Relaxed crystal structures

K2Ni2PtO6 (R3), relaxed in r2SCAN:
{"group": "R3", "cell": {"a": 5.177, "c": 18.487}, "sites": [["K", "3a", 0, 0, 0.164], ["K", "3a", 0, 0, 0.5021], ["Ni", "3a", 0, 0, -0.0028], ["Ni", "3a", 0, 0, 0.3345], ["Pt", "3a", 0, 0, 0.6694], ["O", "9b", 0.3331, 0.9815, 0.0551], ["O", "9b", 0.0153, 0.6583, 0.9471]]}
